Relaxed crystal structures

Ca2YSiO (Pnma), relaxed in r2SCAN:
{"group": "Pnma", "cell": {"a": 6.532, "b": 9.398, "c": 6.663}, "sites": [["Si", "4c", 0.0193, 0.25, 0.5035], ["O", "4a", 0, 0, 0], ["Y", "4c", 0.4939, 0.25, 0.5563], ["Ca", "8d", 0.2212, 0.5279, 0.7213]]}

CaYMgSi2 (Pnma), relaxed in r2SCAN:
{"group": "Pnma", "cell": {"a": 7.154, "b": 8.759, "c": 7.183}, "sites": [["Mg", "4a", 0, 0, 0], ["Y", "4c", 0.1745, 0.25, 0.6747], ["Ca", "4c", 0.8237, 0.25, 0.3207], ["Si", "8d", 0.3819, 0.003, 0.8838]]}

CaYAlSi2 (Pnma), relaxed in r2SCAN:
{"group": "Pnma", "cell": {"a": 6.862, "b": 8.808, "c": 6.881}, "sites": [["Al", "4a", 0, 0, 0], ["Y", "4c", 0.1763, 0.25, 0.6762], ["Ca", "4c", 0.8219, 0.25, 0.3218], ["Si", "8d", 0.3774, 0.0005, 0.8781]]}

SrCaAlSi2 (Pnma), relaxed in PBEsol:
{"group": "Pnma", "cell": {"a": 6.893, "b": 9.392, "c": 6.918}, "sites": [["Al", "4a", 0, 0, 0], ["Ca", "4c", 0.1753, 0.25, 0.6779], ["Sr", "4c", 0.8236, 0.25, 0.3244], ["Si", "8d", 0.3778, 0.0038, 0.8771]]}

SrCaSnSi2 (Pnma), relaxed in r2SCAN:
{"group": "Pnma", "cell": {"a": 7.394, "b": 9.203, "c": 7.404}, "sites": [["Sn", "4a", 0, 0, 0], ["Ca", "4c", 0.1793, 0.25, 0.6799], ["Sr", "4c", 0.8197, 0.25, 0.3191], ["Si", "8d", 0.3884, 0.0039, 0.8876]]}

CaLaAlSi2 (Pnma), relaxed in PBEsol:
{"group": "Pnma", "cell": {"a": 6.888, "b": 9.197, "c": 6.924}, "sites": [["Al", "4a", 0, 0, 0], ["La", "4c", 0.176, 0.25, 0.6748], ["Ca", "4c", 0.8219, 0.25, 0.3211], ["Si", "8d", 0.377, -0.0014, 0.8784]]}

CaScAlSi2 (Pnma), relaxed in r2SCAN:
{"group": "Pnma", "cell": {"a": 6.705, "b": 8.535, "c": 6.723}, "sites": [["Al", "4a", 0, 0, 0], ["Sc", "4c", 0.1746, 0.25, 0.6786], ["Ca", "4c", 0.824, 0.25, 0.3222], ["Si", "8d", 0.3766, 0.0038, 0.875]]}

SrCaGe3 (Pnma), relaxed in PBEsol:
{"group": "Pnma", "cell": {"a": 7.228, "b": 9.108, "c": 7.23}, "sites": [["Ge", "4a", 0, 0, 0], ["Ca", "4c", 0.1773, 0.25, 0.6779], ["Sr", "4c", 0.8222, 0.25, 0.3209], ["Ge", "8d", 0.3776, 0.0048, 0.8766]]}

SrCaPt2Cd (Pnma), relaxed in r2SCAN:
{"group": "Pnma", "cell": {"a": 7.567, "b": 8.288, "c": 7.551}, "sites": [["Cd", "4a", 0, 0, 0], ["Ca", "4c", 0.1682, 0.25, 0.6684], ["Sr", "4c", 0.8298, 0.25, 0.329], ["Pt", "8d", 0.3713, 0.0071, 0.8677]]}

SrCaMgPd2 (Pnma), relaxed in r2SCAN:
{"group": "Pnma", "cell": {"a": 7.579, "b": 8.491, "c": 7.586}, "sites": [["Mg", "4a", 0, 0, 0], ["Ca", "4c", 0.1688, 0.25, 0.6689], ["Sr", "4c", 0.8313, 0.25, 0.3316], ["Pd", "8d", 0.3694, 0.0059, 0.8668]]}

Na2CaPd2 (Pnma), relaxed in r2SCAN:
{"group": "Pnma", "cell": {"a": 8.466, "b": 6.583, "c": 8.187}, "sites": [["Na", "4a", 0, 0, 0], ["Ca", "4c", 0.139, 0.25, 0.6123], ["Na", "4c", 0.8509, 0.25, 0.3318], ["Pd", "8d", 0.344, 0.0407, 0.8435]]}

NaLiCaPd2 (Pnma), relaxed in r2SCAN:
{"group": "Pnma", "cell": {"a": 6.875, "b": 8.754, "c": 6.813}, "sites": [["Li", "4a", 0, 0, 0], ["Ca", "4c", 0.1603, 0.25, 0.6603], ["Na", "4c", 0.8227, 0.25, 0.3287], ["Pd", "8d", 0.3629, 0.0055, 0.8621]]}

LiCaYPd2 (Pnma), relaxed in PBEsol:
{"group": "Pnma", "cell": {"a": 7.577, "b": 7.509, "c": 7.613}, "sites": [["Li", "4a", 0, 0, 0], ["Y", "4c", 0.1634, 0.25, 0.6621], ["Ca", "4c", 0.8306, 0.25, 0.3267], ["Pd", "8d", 0.3678, 0.0131, 0.8696]]}

CaYAlGe2 (Pnma), relaxed in PBEsol:
{"group": "Pnma", "cell": {"a": 6.929, "b": 8.736, "c": 6.948}, "sites": [["Al", "4a", 0, 0, 0], ["Y", "4c", 0.1756, 0.25, 0.675], ["Ca", "4c", 0.8239, 0.25, 0.324], ["Ge", "8d", 0.3718, -0.0001, 0.8721]]}

CaLuAlSi2 (Pnma), relaxed in r2SCAN:
{"group": "Pnma", "cell": {"a": 6.779, "b": 8.654, "c": 6.805}, "sites": [["Al", "4a", 0, 0, 0], ["Lu", "4c", 0.1753, 0.25, 0.6772], ["Ca", "4c", 0.8229, 0.25, 0.3223], ["Si", "8d", 0.3766, 0.0014, 0.8769]]}
